Relaxed point defects in NiGeSb (Pbca)

Each is one defect in a periodic cell, named by the atoms that it adds and removes. Nearby atoms may have rearranged, and its site needn't be the most stable one. Unless it was free, the lattice is the bulk crystal's, which may come from another functional.

One Ni vacancy (Ge32Ni31Sb32), relaxed in r2SCAN+rVV10:
95
Lattice="0 6.2859 -10.8867 0 0 21.7733 12.3765 -12.5717 10.8867" pbc="T T T"
Sb 2.348 3.268 -7.35
Sb 5.451 -0.116 -3.54
Sb 0.719 3.038 -1.878
Ge 10.271 -4.614 -0.825
Ge 5.191 -1.466 -0.826
Ge 4.095 1.66 -0.834
Ge 1.01 1.437 0.828
Ni 9.295 -3.825 1.17
Ni 6.17 -0.682 1.174
Ni 3.147 2.422 1.172
Sb 10.04 -6.16 1.913
Sb 5.444 -3.029 1.914
Sb 3.832 0.08 1.913
Sb 8.541 -3.021 3.533
Sb 0.745 0.118 3.525
Sb 2.358 3.268 3.517
Ni 0.021 2.479 4.232
Ni 9.272 -6.945 4.27
Ni 6.203 -3.814 4.269
Ni 3.084 -0.674 4.276
Ge 11.387 -7.948 4.642
Ge 10.282 -4.809 4.608
Ge 5.197 -1.688 4.63
Ge 4.087 1.459 4.616
Ge 0.987 1.695 6.248
Ge 8.293 -7.735 6.269
Ge 7.184 -4.6 6.268
Ge 2.103 -1.455 6.284
Ni 9.302 -5.602 6.613
Ni 6.173 -2.473 6.628
Ni 3.101 0.677 6.619
Ni 12.366 -8.745 6.651
Sb 11.645 -6.381 7.357
Sb 3.831 -3.264 7.356
Sb 5.441 -0.113 7.352
Sb 0.732 3.024 8.947
Sb 8.559 -6.408 8.977
Sb 6.929 -3.265 8.984
Sb 2.348 -0.125 9.006
Ni 9.275 -8.754 9.733
Ni 6.214 -5.628 9.705
Ni 3.077 -2.491 9.722
Ni 0.022 0.671 9.725
Ge 10.291 -4.618 10.086
Ge 5.184 -1.466 10.067
Ge 4.084 1.68 10.066
Ge 11.396 -7.701 10.195
Ge 8.272 -7.989 11.717
Ge 7.195 -4.843 11.703
Ge 2.079 -1.769 11.74
Ge 1 1.37 11.769
Ni 9.288 -3.802 12.067
Ni 6.171 -0.676 12.057
Ni 3.109 2.47 12.064
Sb 11.651 -9.264 12.717
Sb 9.966 -6.145 12.849
Sb 5.456 -3.04 12.788
Sb 3.826 0.116 12.789
Sb 0.73 0.202 14.338
Sb 6.927 -6.164 14.418
Sb 8.55 -3.014 14.425
Ni 3.073 -0.659 15.136
Ni 9.252 -6.948 15.174
Ni 6.205 -3.812 15.151
Ni 0.003 2.499 15.185
Ge 11.396 -7.948 15.415
Ge 10.272 -4.812 15.539
Ge 5.195 -1.678 15.5
Ge 4.081 1.468 15.496
Ge 2.097 -1.448 17.124
Ge 0.988 1.677 17.147
Ge 8.287 -7.745 17.166
Ge 7.179 -4.603 17.157
Ni 12.362 -8.734 17.46
Ni 9.293 -5.604 17.524
Ni 6.176 -2.469 17.5
Ni 3.109 0.673 17.499
Sb 10.03 -9.535 18.234
Sb 11.634 -6.397 18.233
Sb 3.824 -3.251 18.224
Sb 8.534 -6.409 19.873
Sb 6.926 -3.264 19.862
Sb 2.35 -0.127 19.855
Ni 9.276 -8.768 20.602
Ni 6.194 -5.618 20.6
Ni 3.076 -2.483 20.588
Ni 0.012 0.665 20.598
Ge 11.39 -7.756 20.945
Ge 8.296 -7.955 22.598
Ge 7.177 -4.831 22.601
Ge 2.087 -1.711 22.589
Ni 12.364 -6.971 22.944
Sb 11.646 -9.321 23.693
Sb 6.925 -6.166 25.299
Sb 10.024 -9.525 29.149

One Ge vacancy (Ge31Ni32Sb32), relaxed in r2SCAN+rVV10:
95
Lattice="0 6.2859 -10.8867 0 0 21.7733 12.3765 -12.5717 10.8867" pbc="T T T"
Sb 2.355 3.273 -7.356
Sb 5.443 -0.114 -3.536
Sb 2.312 -0.09 -1.863
Sb 0.731 2.977 -1.831
Ge 10.306 -4.598 -0.811
Ge 5.179 -1.459 -0.819
Ge 4.081 1.676 -0.807
Ni 9.312 -3.812 1.169
Ni 6.162 -0.664 1.177
Ni 3.234 2.585 1.18
Sb 10.028 -6.172 1.902
Sb 5.443 -3.016 1.909
Sb 3.807 0.169 1.89
Sb 0.748 0.13 3.443
Sb 8.574 -3.028 3.519
Sb 2.387 3.259 3.515
Ni 0.039 2.455 4.225
Ni 9.278 -6.955 4.262
Ni 6.21 -3.808 4.266
Ni 3.084 -0.665 4.264
Ge 11.428 -7.936 4.625
Ge 10.299 -4.83 4.616
Ge 5.197 -1.678 4.619
Ge 4.1 1.457 4.629
Ge 0.996 1.661 6.218
Ge 8.3 -7.757 6.262
Ge 7.179 -4.611 6.262
Ge 2.1 -1.462 6.261
Ni 12.372 -8.764 6.64
Ni 9.301 -5.619 6.611
Ni 6.171 -2.476 6.62
Ni 3.112 0.667 6.616
Sb 11.651 -6.405 7.348
Sb 3.822 -3.258 7.36
Sb 5.45 -0.121 7.354
Sb 8.547 -6.41 8.968
Sb 6.918 -3.266 8.975
Sb 2.353 -0.121 8.974
Sb 0.725 3.031 8.956
Ni 9.267 -8.762 9.711
Ni 6.197 -5.624 9.703
Ni 3.08 -2.476 9.724
Ni 0.014 0.677 9.7
Ge 11.379 -7.741 10.063
Ge 10.272 -4.608 10.055
Ge 5.195 -1.464 10.068
Ge 4.072 1.69 10.061
Ge 8.288 -7.973 11.711
Ge 7.193 -4.85 11.683
Ge 2.093 -1.674 11.697
Ge 0.992 1.481 11.694
Ni 12.367 -6.934 12.05
Ni 9.29 -3.822 12.055
Ni 6.178 -0.643 12.058
Ni 3.092 2.514 12.056
Sb 11.778 -9.392 12.713
Sb 10.032 -6.185 12.791
Sb 5.544 -2.987 12.825
Sb 3.821 0.145 12.793
Sb 6.924 -6.166 14.42
Sb 8.561 -3.02 14.422
Sb 0.744 0.118 14.407
Ni 9.271 -6.956 15.146
Ni 6.212 -3.805 15.167
Ni 3.082 -0.66 15.152
Ni 0.013 2.472 15.167
Ge 11.391 -8.001 15.44
Ge 10.284 -4.836 15.522
Ge 5.199 -1.664 15.523
Ge 4.08 1.478 15.528
Ge 8.287 -7.753 17.147
Ge 2.096 -1.457 17.147
Ge 7.181 -4.601 17.162
Ge 0.985 1.684 17.181
Ni 12.364 -8.771 17.473
Ni 9.288 -5.622 17.504
Ni 6.175 -2.471 17.509
Ni 3.098 0.668 17.526
Sb 10.022 -9.547 18.225
Sb 11.625 -6.435 18.209
Sb 3.823 -3.254 18.235
Sb 8.548 -6.399 19.869
Sb 6.922 -3.254 19.868
Ni 9.258 -8.77 20.585
Ni 6.195 -5.611 20.601
Ni 3.07 -2.466 20.592
Ge 11.371 -7.742 20.953
Ge 8.294 -7.955 22.577
Ge 7.186 -4.804 22.592
Ge 2.054 -1.605 22.553
Ni 12.299 -7.017 22.96
Sb 11.627 -9.34 23.696
Sb 6.932 -6.159 25.305
Sb 10.031 -9.548 29.125
Ni 12.341 -11.926 31.414

One Sb vacancy (Ge32Ni32Sb31), relaxed in r2SCAN+rVV10:
95
Lattice="0 6.2859 -10.8867 0 0 21.7733 12.3765 -12.5717 10.8867" pbc="T T T"
Ni 0.008 5.626 -9.714
Sb 2.372 3.285 -7.341
Sb 5.453 -0.108 -3.525
Sb 0.746 3.029 -1.894
Ni 0.021 0.67 -1.18
Ge 10.281 -4.616 -0.83
Ge 5.201 -1.454 -0.813
Ge 4.076 1.626 -0.659
Ge 1.102 1.429 0.8
Ni 6.294 -0.679 1.102
Ni 9.313 -3.829 1.174
Ni 3.077 2.602 1.182
Sb 10.038 -6.171 1.912
Sb 5.447 -2.942 1.914
Sb 8.556 -3.032 3.536
Sb 0.856 0.12 3.511
Sb 2.367 3.244 3.527
Ni 9.286 -6.951 4.265
Ni 6.212 -3.809 4.263
Ni 0.023 2.473 4.255
Ni 3.068 -0.737 4.377
Ge 4.061 1.377 4.534
Ge 11.435 -7.923 4.611
Ge 10.293 -4.824 4.616
Ge 5.179 -1.69 4.612
Ge 1.007 1.676 6.236
Ge 8.296 -7.744 6.264
Ge 7.183 -4.604 6.263
Ge 2.109 -1.477 6.345
Ni 12.359 -8.762 6.634
Ni 9.299 -5.614 6.616
Ni 6.178 -2.477 6.624
Ni 3.115 0.68 6.636
Sb 5.453 -0.119 7.348
Sb 11.644 -6.401 7.351
Sb 3.853 -3.283 7.399
Sb 8.549 -6.407 8.975
Sb 6.918 -3.263 8.986
Sb 2.356 -0.096 8.985
Sb 0.732 3.022 8.969
Ni 9.279 -8.771 9.694
Ni 6.204 -5.62 9.731
Ni 3.085 -2.453 9.695
Ni 0.009 0.682 9.722
Ge 11.386 -7.744 10.06
Ge 10.264 -4.595 10.067
Ge 5.198 -1.463 10.067
Ge 4.1 1.691 10.07
Ge 8.364 -7.99 11.698
Ge 7.178 -4.799 11.714
Ge 2.081 -1.627 11.679
Ge 0.983 1.471 11.726
Ni 12.338 -6.936 12.067
Ni 9.289 -3.792 12.066
Ni 6.171 -0.669 12.067
Ni 3.122 2.485 12.073
Sb 11.673 -9.35 12.769
Sb 10.008 -6.142 12.817
Sb 5.416 -3.046 12.793
Sb 3.838 0.125 12.8
Sb 6.88 -6.176 14.392
Sb 8.533 -3.022 14.431
Sb 0.739 0.118 14.423
Ni 6.184 -3.819 15.143
Ni 9.255 -6.949 15.157
Ni 3.084 -0.668 15.155
Ni 0.02 2.481 15.154
Ge 11.383 -7.973 15.502
Ge 10.271 -4.809 15.514
Ge 5.195 -1.687 15.507
Ge 4.095 1.468 15.5
Ge 7.176 -4.609 17.128
Ge 8.288 -7.747 17.157
Ge 2.11 -1.457 17.155
Ge 0.998 1.69 17.152
Ni 12.372 -8.756 17.507
Ni 9.294 -5.613 17.504
Ni 6.181 -2.468 17.505
Ni 3.112 0.677 17.503
Sb 10.023 -9.544 18.233
Sb 11.642 -6.398 18.229
Sb 3.842 -3.265 18.221
Sb 8.533 -6.394 19.864
Sb 6.92 -3.257 19.862
Sb 2.369 -0.105 19.864
Ni 9.264 -8.752 20.594
Ni 6.202 -5.61 20.6
Ni 3.091 -2.458 20.599
Ge 11.375 -7.727 20.931
Ge 1.912 -1.879 22.501
Ge 8.289 -7.947 22.588
Ge 7.159 -4.804 22.614
Sb 11.613 -9.302 23.707
Sb 6.933 -6.168 25.307
Sb 10.026 -9.547 29.118
